Relaxed point defects in Ga4SbAs3 (P-43m)

Each is one defect in a periodic cell, named by the atoms that it adds and removes. Nearby atoms may have rearranged, and its site needn't be the most stable one. Unless it was free, the lattice is the bulk crystal's, which may come from another functional.

One interstitial Co atom (As18CoGa24Sb6, charge +3, atomic moments summing to 2 μB), loosely relaxed in r2SCAN+rVV10:
49
Lattice="-5.7645 -5.7645 5.7645 -5.7645 5.7645 5.7645 -5.7645 0 -11.5289" pbc="T T T"
Ga -7.248 1.476 -7.253
As -8.646 -2.845 -5.765
Sb -5.747 0.005 -5.758
As -8.647 2.876 -5.765
Ga -13.004 -1.481 -4.275
Ga -7.224 -1.471 -4.251
Ga -10.045 1.48 -4.267
Ga -13.025 4.262 -4.26
Ga -10.038 -4.189 -4.233
As -11.557 -2.873 -2.862
As -5.749 -2.858 -2.872
As -8.645 -0.004 -2.88
As -2.862 -0.006 -2.861
As -11.512 2.889 -2.903
As -5.724 2.837 -2.842
Ga -7.221 -4.232 -1.492
Ga -10.018 -1.505 -1.504
Ga -4.261 -1.467 -1.473
Ga -7.273 1.498 -1.479
Ga -13.005 1.564 -1.519
Ga -10.053 4.275 -1.498
As -8.642 -2.884 -0.006
Co -14.45 -0.047 -0.003
Sb -11.532 -0.004 -0.004
Sb -5.766 0.007 0.001
As -8.658 2.893 -0.014
Ga -10.005 -4.27 1.495
Ga -12.945 -1.563 1.545
Ga -7.26 -1.469 1.475
Ga -10.035 1.542 1.507
Ga -4.248 1.499 1.477
Ga -7.275 4.298 1.478
As -5.822 2.834 2.833
As -5.779 -2.857 2.871
As -14.385 -0.015 2.861
As -8.666 -0.011 2.86
As -2.879 -0.002 2.879
Ga -4.299 -1.473 4.246
Ga -4.328 4.174 4.199
Ga -7.245 -4.22 4.264
Ga -10.023 -1.479 4.277
Ga -7.291 1.488 4.279
As -8.635 -2.871 5.775
Sb -11.52 -0.013 5.764
Sb -5.769 0.006 5.755
As -8.646 2.886 5.771
Sb -5.761 5.749 5.753
Ga -10.068 1.538 7.258
As -8.675 -0.019 8.666

One interstitial Co atom (As18CoGa24Sb6, charge +1, atomic moments summing to 2 μB), relaxed in r2SCAN+rVV10:
49
Lattice="-5.7645 -5.7645 5.7645 -5.7645 5.7645 5.7645 -5.7645 0 -11.5289" pbc="T T T"
Ga -7.265 -1.497 -10.026
Ga -7.253 1.487 -7.258
As -8.646 -2.877 -5.765
Sb -5.766 0.006 -5.762
As -8.646 2.897 -5.766
Ga -13.01 -1.485 -4.279
Ga -7.237 -1.488 -4.257
Ga -10.038 1.488 -4.272
Ga -10.068 -4.24 -4.247
As -11.543 -2.869 -2.87
As -5.754 -2.867 -2.871
As -8.645 0.003 -2.885
As -2.875 0.003 -2.878
As -11.516 2.893 -2.895
As -5.739 2.856 -2.856
Ga -7.235 -4.255 -1.491
Ga -10.025 -1.497 -1.503
Ga -4.265 -1.474 -1.481
Ga -12.99 1.522 -1.519
Ga -7.265 1.487 -1.481
Ga -10.044 4.277 -1.488
As -8.645 -2.88 -0.004
Co -14.411 -0.028 0.001
Sb -11.502 0.004 0.002
Sb -5.763 0.007 -0.002
Sb -0.025 0.002 -0.005
As -8.651 2.889 -0.005
Ga -10.022 -4.279 1.486
Ga -12.963 -1.527 1.536
Ga -7.261 -1.473 1.479
Ga -10.036 1.519 1.509
Ga -4.263 1.488 1.48
Ga -7.263 4.288 1.482
As -5.775 -2.867 2.869
As -14.401 0.003 2.876
As -8.652 0.003 2.877
As -2.884 0.004 2.883
As -5.79 2.857 2.854
Ga -4.327 4.236 4.227
Ga -7.255 -4.246 4.256
Ga -10.026 -1.478 4.28
Ga -4.289 -1.49 4.255
Ga -7.269 1.485 4.278
As -8.641 -2.875 5.768
Sb -11.527 -0.001 5.763
Sb -5.759 0.006 5.759
As -8.646 2.886 5.766
Ga -10.057 1.512 7.253
As -8.657 0.003 8.649

One interstitial Co atom (As18CoGa24Sb6, charge -1), loosely relaxed in r2SCAN+rVV10:
49
Lattice="-5.7645 -5.7645 5.7645 -5.7645 5.7645 5.7645 -5.7645 0 -11.5289" pbc="T T T"
Ga -7.302 1.449 -7.291
As -8.646 -2.864 -5.874
Sb -5.751 0.002 -5.807
As -8.684 2.828 -5.801
Sb -11.405 -5.643 -5.648
Ga -7.256 -1.492 -4.381
Ga -10.046 1.415 -4.291
Ga -12.967 4.303 -4.318
Ga -9.8 -4.049 -4.039
As -11.643 -2.864 -2.895
As -5.766 -2.858 -2.884
As -8.64 -0.015 -2.875
As -2.861 -0.011 -2.878
As -11.547 2.828 -2.919
As -5.765 2.845 -2.918
Co -8.085 -2.374 -2.306
Ga -10.16 -1.499 -1.5
Ga -4.279 -1.485 -1.502
Ga -13.052 1.451 -1.549
Ga -7.264 1.482 -1.501
Ga -10.073 4.193 -1.499
As -8.667 -2.875 -0.012
Sb -11.571 0.008 0.004
Sb -5.784 -0.008 -0.004
As -8.663 2.853 0.007
Ga -13.028 -1.575 1.437
Ga -10.008 -4.301 1.463
Ga -7.29 -1.496 1.472
Ga -10.077 1.484 1.508
Ga -4.294 1.493 1.48
Ga -7.266 4.263 1.478
As -5.802 -2.9 2.845
As -2.905 -0.027 2.833
As -14.407 -0.147 2.875
As -8.664 -0.001 2.878
As -5.78 2.887 2.888
Ga -10.061 -1.51 4.233
Ga -4.315 -1.51 4.198
Ga -13.041 1.35 4.246
Ga -7.214 -4.322 4.296
Ga -7.274 1.488 4.268
Ga -4.327 4.299 4.306
As -8.682 -2.916 5.709
Sb -5.789 -0.042 5.732
Sb -11.511 -0.012 5.761
As -8.631 2.906 5.755
Ga -7.329 -1.51 7.194
Ga -10.032 1.514 7.235
As -8.69 -0.029 8.609

One interstitial Co atom (As18CoGa24Sb6, charge -3), loosely relaxed in r2SCAN+rVV10:
49
Lattice="-5.7645 -5.7645 5.7645 -5.7645 5.7645 5.7645 -5.7645 0 -11.5289" pbc="T T T"
Ga -7.353 1.401 -7.299
As -8.652 -2.942 -5.971
Sb -5.774 -0.018 -5.793
As -8.708 2.792 -5.818
Sb -11.338 -5.597 -5.6
Ga -7.302 -1.581 -4.401
Ga -12.923 4.311 -4.351
Ga -10.004 1.385 -4.248
Ga -9.415 -3.646 -3.657
As -11.743 -2.941 -2.939
As -2.854 0.027 -2.883
As -11.548 2.794 -2.925
As -5.733 -2.829 -2.83
As -8.561 0.044 -2.81
Co -8.103 -2.292 -2.33
Ga -7.401 -4.384 -1.617
Ga -10.186 -1.579 -1.585
Ga -13.063 1.396 -1.613
Ga -4.221 -1.478 -1.503
Ga -7.245 1.581 -1.487
Ga -10.094 4.15 -1.49
As -8.642 -2.813 0.027
Sb -11.563 -0.024 -0.03
Sb -5.8 -0.019 -0.024
As -8.663 2.872 0.054
Ga -9.995 -4.268 1.428
Ga -13.043 -1.611 1.408
Ga -7.294 -1.479 1.523
Ga -10.109 1.502 1.52
Ga -4.309 1.469 1.461
Ga -7.261 4.291 1.494
As -11.492 -2.891 2.826
As -14.474 -0.244 2.817
As -2.924 -0.066 2.808
As -5.811 -2.912 2.853
As -8.658 0.037 2.905
As -5.788 2.87 2.879
Ga -10.069 -1.48 4.229
Ga -4.308 -1.546 4.177
Ga -7.19 -4.371 4.318
Ga -7.255 1.485 4.308
Ga -4.378 4.295 4.316
As -8.712 -2.935 5.676
Sb -11.577 0.024 5.706
Sb -5.765 -0.081 5.754
As -8.617 2.902 5.784
Ga -7.376 -1.549 7.168
Ga -10.066 1.496 7.215
As -8.73 -0.072 8.566

One interstitial Co atom (As18CoGa24Sb6, charge -2, atomic moments summing to 0.8 μB), loosely relaxed in r2SCAN+rVV10:
49
Lattice="-5.7645 -5.7645 5.7645 -5.7645 5.7645 5.7645 -5.7645 0 -11.5289" pbc="T T T"
Ga -7.33 1.437 -7.31
As -8.664 -2.899 -5.929
Sb -5.767 -0.007 -5.817
As -8.703 2.815 -5.824
Sb -11.331 -5.586 -5.589
Ga -7.279 -1.532 -4.398
Ga -10.065 1.432 -4.303
Ga -9.389 -3.63 -3.631
As -11.692 -2.9 -2.928
As -8.643 0.032 -2.881
As -2.858 -0.017 -2.882
As -11.571 2.819 -2.929
As -5.76 2.843 -2.933
Co -8.022 -2.268 -2.241
Ga -13.072 1.432 -1.583
Ga -10.181 -1.527 -1.536
Ga -4.255 -1.494 -1.502
Ga -7.267 1.509 -1.508
Ga -10.087 4.164 -1.51
As -8.678 -2.865 0.03
Sb -11.586 -0.004 -0.01
Sb -5.791 -0.016 -0.016
As -8.668 2.849 0.012
Ga -13.048 -1.602 1.424
Ga -10.019 -4.318 1.46
Ga -7.288 -1.5 1.491
Ga -10.079 1.466 1.492
Ga -4.294 1.481 1.47
Ga -7.266 4.259 1.475
As -5.819 -2.918 2.849
As -14.45 -0.197 2.841
As -2.911 -0.053 2.809
As -8.67 -0.009 2.884
As -11.493 2.896 2.884
As -5.791 2.868 2.877
Ga -10.075 -1.517 4.233
Ga -4.313 -1.528 4.174
Ga -13.094 1.353 4.202
Ga -7.189 -4.387 4.319
Ga -7.274 1.472 4.271
Ga -4.387 4.31 4.317
As -8.692 -2.937 5.684
Sb -5.791 -0.072 5.731
Sb -11.541 -0.005 5.738
As -8.63 2.89 5.755
Ga -7.363 -1.532 7.185
Ga -10.053 1.502 7.225
Ga -7.175 4.32 7.151
As -8.721 -0.052 8.587

One interstitial Co atom (As18CoGa24Sb6, atomic moments summing to 1.1 μB), loosely relaxed in r2SCAN+rVV10:
49
Lattice="-5.7645 -5.7645 5.7645 -5.7645 5.7645 5.7645 -5.7645 0 -11.5289" pbc="T T T"
Ga -7.284 1.448 -7.278
As -8.674 -2.934 -5.812
Sb -5.804 -0.047 -5.781
As -8.668 2.851 -5.804
Ga -10.069 -4.298 -4.307
Ga -7.327 -1.542 -4.312
Ga -10.105 1.481 -4.341
Ga -4.332 1.457 -4.287
Ga -13.018 4.257 -4.27
As -11.567 -2.921 -2.914
As -2.878 0.018 -2.904
As -8.655 0.086 -2.905
As -11.551 2.849 -2.889
Co -7.684 -1.972 -1.96
Ga -10.06 -1.531 -1.565
Ga -4.213 -1.485 -1.486
Ga -13.041 1.438 -1.53
Ga -7.254 1.527 -1.49
Ga -10.063 4.235 -1.506
As -8.616 -2.911 0.048
Sb -11.54 -0.045 -0.04
Sb -5.792 -0.034 -0.027
As -8.655 2.891 0.001
Ga -13.039 -1.532 1.449
Ga -10.051 1.462 1.439
Ga -7.263 -1.49 1.531
Ga -4.302 1.468 1.461
Ga -7.258 4.28 1.486
As -14.472 -0.076 2.815
As -11.537 -2.873 2.865
As -5.762 -2.896 2.874
As -8.668 0.015 2.883
As -2.903 -0.023 2.855
As -11.458 2.868 2.924
As -5.782 2.863 2.865
Ga -4.273 -1.518 4.245
Ga -13.103 1.395 4.192
Ga -4.296 4.253 4.245
Ga -7.26 -4.278 4.256
Ga -10.054 -1.483 4.259
Ga -7.265 1.484 4.269
As -8.675 -2.904 5.729
Sb -5.793 -0.059 5.733
Sb -11.564 0.001 5.727
Sb -5.791 5.732 5.737
As -8.632 2.87 5.776
Ga -7.297 -1.532 7.229
Ga -10.064 1.482 7.221
As -8.68 -0.029 8.604

One interstitial Co atom (As18CoGa24Sb6, charge +2, atomic moments summing to 2.7 μB), loosely relaxed in r2SCAN+rVV10:
49
Lattice="-5.7645 -5.7645 5.7645 -5.7645 5.7645 5.7645 -5.7645 0 -11.5289" pbc="T T T"
Ga -7.248 1.468 -7.256
As -8.645 -2.856 -5.764
Sb -5.753 0.01 -5.756
As -8.647 2.882 -5.766
Ga -13.007 -1.484 -4.281
Ga -7.226 -1.479 -4.251
Ga -10.044 1.472 -4.267
Ga -10.049 -4.205 -4.232
As -11.558 -2.868 -2.86
As -5.75 -2.86 -2.871
As -8.643 0.006 -2.881
As -2.866 0.005 -2.862
As -11.51 2.892 -2.904
As -5.729 2.848 -2.846
Ga -7.221 -4.249 -1.491
Ga -10.013 -1.508 -1.504
Ga -4.263 -1.471 -1.474
Ga -12.995 1.545 -1.519
Ga -7.266 1.489 -1.475
Ga -10.051 4.275 -1.492
As -8.642 -2.885 -0.004
Co -14.441 -0.037 0
Sb -11.524 -0.002 -0.002
Sb -5.765 0.011 0.002
As -8.653 2.895 -0.011
Ga -10.011 -4.278 1.494
Ga -12.956 -1.557 1.543
Ga -7.261 -1.472 1.475
Ga -10.037 1.531 1.501
Ga -4.254 1.492 1.476
Ga -7.273 4.3 1.479
As -5.815 2.846 2.84
As -5.775 -2.859 2.868
As -14.394 0 2.867
As -8.662 0.001 2.862
As -2.882 0.005 2.879
Ga -4.296 -1.483 4.247
Ga -4.323 4.19 4.205
Ga -7.245 -4.229 4.262
Ga -10.023 -1.474 4.277
Ga -7.284 1.481 4.277
As -8.639 -2.87 5.77
Sb -11.523 -0.003 5.762
Sb -5.765 0.01 5.752
As -8.649 2.883 5.767
Sb -5.77 5.76 5.759
Ga -10.067 1.52 7.255
Ga -7.268 4.256 7.268
As -8.665 -0.003 8.66

One interstitial Co atom (As18CoGa24Sb6, charge +4, atomic moments summing to 2.6 μB), relaxed in r2SCAN+rVV10:
49
Lattice="-5.7645 -5.7645 5.7645 -5.7645 5.7645 5.7645 -5.7645 0 -11.5289" pbc="T T T"
Ga -7.261 -1.502 -10.013
As -8.639 -0.002 -8.643
Ga -7.242 1.476 -7.251
As -8.645 -2.841 -5.765
As -8.646 2.869 -5.763
Sb -5.745 0.009 -5.749
Ga -12.995 -1.491 -4.279
Ga -7.227 -1.47 -4.251
Ga -10.054 1.477 -4.274
Ga -10.018 -4.199 -4.233
As -11.554 -2.885 -2.87
As -5.753 -2.848 -2.864
As -8.654 -0.005 -2.888
As -2.848 0.004 -2.872
As -11.507 2.881 -2.896
As -5.704 2.825 -2.83
Ga -7.226 -4.226 -1.492
Ga -10.031 -1.503 -1.516
Ga -4.243 -1.458 -1.49
Ga -7.301 1.494 -1.49
Ga -13.032 1.562 -1.527
Ga -10.064 4.271 -1.488
As -8.642 -2.869 -0.012
Co -14.421 -0.059 -0.003
Sb -11.542 -0.022 0.018
Sb -5.758 0.012 -0.004
As -8.658 2.891 -0.01
Ga -9.997 -4.266 1.486
Ga -7.286 -1.457 1.487
Ga -10.049 1.549 1.507
Ga -4.231 1.499 1.492
Ga -7.268 4.295 1.477
Ga -12.975 -1.588 1.571
As -5.825 2.83 2.829
As -5.773 -2.843 2.857
As -14.381 -0.029 2.879
As -8.676 0.004 2.867
Ga -4.297 -1.472 4.249
Ga -4.313 4.175 4.192
Ga -7.239 -4.215 4.258
Ga -10.022 -1.474 4.284
Ga -7.294 1.499 4.282
Sb -5.78 0.007 5.746
Sb -5.749 5.746 5.747
As -8.631 -2.873 5.769
Sb -11.524 -0.008 5.761
As -8.649 2.898 5.771
Ga -10.067 1.54 7.254
As -8.675 -0.026 8.647
